Relaxed structures: In0.4375Ga0.5625As/AlAs0.625Sb0.375 on GaAs(001)

Each layer is strained to the substrate's lattice, and an alloy is one quasirandom cell.

A superlattice of the two layers (Al24As41Ga14In10Sb7), relaxed in r2SCAN:
96
Lattice="7.9917 0 0 0 7.9917 0 0 0 36.1832" pbc="T T T"
In 7.966 4.005 0.713
In 7.967 7.98 0.701
Ga 4.013 0.056 0.793
Ga 4.011 3.938 0.764
As 2.082 4.059 2.225
As 2.064 7.926 2.249
As 5.922 0.022 2.33
As 5.898 3.975 2.304
Ga 2.049 5.979 3.72
Ga 5.944 5.981 3.723
In 2.018 2.01 3.806
Ga 5.952 2.013 3.776
As 7.99 5.915 5.093
As 4 5.993 5.222
As 7.869 2.089 5.262
As 4.101 1.992 5.356
Ga 4.025 4.033 6.706
Ga 7.945 4.051 6.7
Ga 4.038 7.949 6.715
In 7.955 7.947 6.731
As 2.002 4.005 8.07
As 2.114 0 8.174
As 5.97 4.105 8.194
As 5.881 7.89 8.296
In 2.08 2.031 9.779
In 5.934 2.027 9.786
In 2.065 5.969 9.78
Ga 5.931 5.971 9.779
As 7.888 5.989 11.192
As 0.013 1.999 11.316
As 4.105 5.97 11.424
As 4.007 2.013 11.555
Ga 4.041 4.033 12.939
In 7.953 4.036 12.891
Ga 4.04 7.946 12.912
In 7.954 7.947 12.887
As 2.084 4.114 14.377
As 2.09 7.869 14.372
As 5.913 4.001 14.509
As 5.907 7.983 14.503
In 2.041 1.997 15.867
Ga 5.944 1.998 15.923
Ga 2.037 5.989 15.923
Ga 5.964 5.99 15.944
As 0.008 5.985 17.34
As 7.91 2.003 17.369
As 3.995 5.985 17.414
As 4.073 2.005 17.484
Al 7.978 0.006 18.767
Al 7.977 3.987 18.799
Al 4.01 7.976 18.845
Al 4.01 4.01 18.878
As 1.971 0.016 20.212
As 6.022 7.989 20.243
As 1.971 3.977 20.265
As 6.021 3.994 20.296
Al 1.909 6.018 21.643
Al 1.987 1.968 21.711
Al 6.006 1.968 21.716
Al 6.083 6.017 21.679
As 3.995 1.926 23.147
As 0.002 1.953 23.16
Sb 3.986 6.031 23.226
As 0.01 6.051 23.177
Al 0.003 3.998 24.503
Al 3.993 3.845 24.63
Al 0.003 0.015 24.698
Al 3.994 0.119 24.824
As 1.955 0.057 26.213
As 6.037 0.056 26.209
Sb 1.953 3.959 26.222
Sb 6.039 3.96 26.217
Al 1.991 6.109 27.696
Al 6.001 6.109 27.695
Al 1.871 1.901 27.827
Al 6.121 1.902 27.826
Sb 3.995 1.963 29.342
As 0.001 1.952 29.394
Sb 0 6.018 29.38
Sb 3.995 6.03 29.355
Al 0.003 3.877 30.91
Al 3.993 0.01 31.049
Al 0.003 0.098 30.976
Al 3.993 3.985 30.979
As 1.984 0.041 32.442
As 6.009 0.048 32.429
As 1.986 3.949 32.396
As 6.007 3.942 32.382
Al 1.924 5.982 33.787
Al 6.073 5.982 33.751
Al 2.035 2.004 33.928
Al 5.954 2.004 33.923
As 7.977 5.985 35.222
As 7.988 2.003 35.257
As 3.997 1.994 35.449
Sb 4.019 5.996 35.371
